Relaxed structures from a DFT study of CH2C(O)CHC(CH2)O adsorbed on Pt(111)

They can include metastable forms and reference structures, such as a clean host or a free molecule. Learned potentials proposed many of the starting structures, and made any amorphous part.

A slab (C5H5O2Pt76), relaxed in rev-vdW-DF2 with the first 38 atoms held:
88
Lattice="12.1874 0 0 -6.0937 10.5546 0 0 0 22.5" pbc="T T F"
Pt 0 0 6
Pt 4.811 0.555 6
Pt 9.622 1.111 6
Pt 2.245 1.667 6
Pt 7.056 2.222 6
Pt -0.321 2.777 6
Pt 4.49 3.333 6
Pt 9.301 3.889 6
Pt 1.924 4.444 6
Pt 6.735 5 6
Pt -0.641 5.555 6
Pt 4.169 6.111 6
Pt -3.207 6.666 6
Pt 1.604 7.222 6
Pt 6.414 7.777 6
Pt -0.962 8.333 6
Pt 3.849 8.888 6
Pt -3.528 9.444 6
Pt 1.283 9.999 6
Pt 3.207 0.37 8.283
Pt 8.018 0.926 8.283
Pt 0.641 1.481 8.283
Pt 5.452 2.037 8.283
Pt 10.263 2.592 8.283
Pt 2.886 3.148 8.283
Pt 7.697 3.703 8.283
Pt 0.321 4.259 8.283
Pt 5.132 4.814 8.283
Pt -2.245 5.37 8.283
Pt 2.566 5.925 8.283
Pt 7.377 6.481 8.283
Pt 0 7.036 8.283
Pt 4.811 7.592 8.283
Pt -2.566 8.147 8.283
Pt 2.245 8.703 8.283
Pt -5.132 9.258 8.283
Pt -0.321 9.814 8.283
Pt 4.49 10.369 8.283
Pt 11.234 1.289 10.526
Pt -1.267 4.057 10.53
Pt 8.348 5.177 10.53
Pt 0.969 5.731 10.522
Pt 5.775 6.295 10.533
Pt -1.594 6.839 10.523
Pt 3.206 7.407 10.531
Pt -4.164 7.954 10.524
Pt 5.457 9.075 10.53
Pt -1.912 9.634 10.547
Pt 1.619 0.192 10.562
Pt 6.419 0.752 10.581
Pt 3.848 1.851 10.575
Pt 8.652 2.405 10.557
Pt 1.306 2.938 10.573
Pt 6.096 3.507 10.58
Pt 3.543 4.617 10.559
Pt 0.65 8.53 10.563
Pt 2.87 10.183 10.573
Pt 4.796 0.508 12.838
Pt 9.685 1.118 12.814
Pt -0.309 2.782 12.84
Pt 9.343 3.909 12.824
Pt 1.906 4.464 12.823
Pt 6.772 5.051 12.82
Pt -0.624 5.545 12.832
Pt 4.181 6.157 12.832
Pt -3.189 6.657 12.829
Pt 1.62 7.192 12.832
Pt 6.428 7.784 12.834
Pt -0.968 8.273 12.814
Pt 3.883 8.884 12.832
Pt -3.542 9.395 12.809
Pt 6.1 10.54 12.834
Pt 7.133 2.263 12.921
Pt 4.503 3.428 12.856
Pt 1.324 9.943 12.901
Pt 2.215 1.646 12.975
C 4.932 0.722 14.969
C 6.409 0.836 15.03
C 3.997 1.86 15.043
C 7.132 2.099 15.041
O 4.418 3.077 14.983
O 0.984 10.28 15.007
C 2.552 1.606 15.07
H 8.168 1.985 15.376
H 6.604 2.969 15.437
H -1.53 10.328 15.377
H 2.249 0.624 15.451
H 1.979 2.439 15.491

A slab (C5H5O2Pt76), relaxed in rev-vdW-DF2 with the first 38 atoms held:
88
Lattice="12.1874 0 0 -6.0937 10.5546 0 0 0 22.5" pbc="T T F"
Pt 0 0 6
Pt 4.811 0.555 6
Pt 9.622 1.111 6
Pt 2.245 1.667 6
Pt 7.056 2.222 6
Pt -0.321 2.777 6
Pt 4.49 3.333 6
Pt 9.301 3.889 6
Pt 1.924 4.444 6
Pt 6.735 5 6
Pt -0.641 5.555 6
Pt 4.169 6.111 6
Pt -3.207 6.666 6
Pt 1.604 7.222 6
Pt 6.414 7.777 6
Pt -0.962 8.333 6
Pt 3.849 8.888 6
Pt -3.528 9.444 6
Pt 1.283 9.999 6
Pt 3.207 0.37 8.283
Pt 8.018 0.926 8.283
Pt 0.641 1.481 8.283
Pt 5.452 2.037 8.283
Pt 10.263 2.592 8.283
Pt 2.886 3.148 8.283
Pt 7.697 3.703 8.283
Pt 0.321 4.259 8.283
Pt 5.132 4.814 8.283
Pt -2.245 5.37 8.283
Pt 2.566 5.925 8.283
Pt 7.377 6.481 8.283
Pt 0 7.036 8.283
Pt 4.811 7.592 8.283
Pt -2.566 8.147 8.283
Pt 2.245 8.703 8.283
Pt -5.132 9.258 8.283
Pt -0.321 9.814 8.283
Pt 4.49 10.369 8.283
Pt 11.229 1.284 10.53
Pt 8.654 2.397 10.528
Pt 1.287 2.948 10.527
Pt 6.099 3.508 10.531
Pt -1.282 4.062 10.526
Pt 3.53 4.62 10.527
Pt 0.967 5.735 10.527
Pt 5.78 6.29 10.531
Pt 3.206 7.404 10.529
Pt 5.454 9.069 10.53
Pt 2.877 10.176 10.529
Pt 1.623 0.158 10.565
Pt 6.392 0.725 10.577
Pt 3.858 1.826 10.559
Pt 8.354 5.2 10.563
Pt -1.603 6.86 10.575
Pt -4.148 7.968 10.579
Pt 0.621 8.512 10.571
Pt -1.909 9.621 10.616
Pt 12.173 0.001 12.829
Pt 9.63 1.1 12.828
Pt 2.227 1.697 12.819
Pt 7.076 2.221 12.828
Pt -0.316 2.758 12.83
Pt 4.49 3.355 12.814
Pt 9.317 3.845 12.823
Pt 1.94 4.436 12.83
Pt 6.716 4.975 12.825
Pt -0.606 5.496 12.794
Pt 4.17 6.108 12.825
Pt 1.644 7.202 12.824
Pt 6.38 7.772 12.808
Pt 3.857 8.886 12.832
Pt 1.326 10.001 12.837
Pt -3.238 6.595 12.878
Pt -3.537 9.485 12.923
Pt 4.831 0.602 12.984
Pt -0.876 8.307 12.953
O -3.098 6.956 14.956
C -2.457 8.087 15.018
C -3.271 9.322 15.024
C 4.632 0.706 15.053
C -1.002 8.055 15.053
H -0.608 7.071 15.329
H 4.658 1.754 15.38
H -4.266 9.122 15.443
C 3.33 0.102 15.525
H 5.515 0.189 15.459
H -0.481 8.879 15.543
O 2.631 0.723 16.314
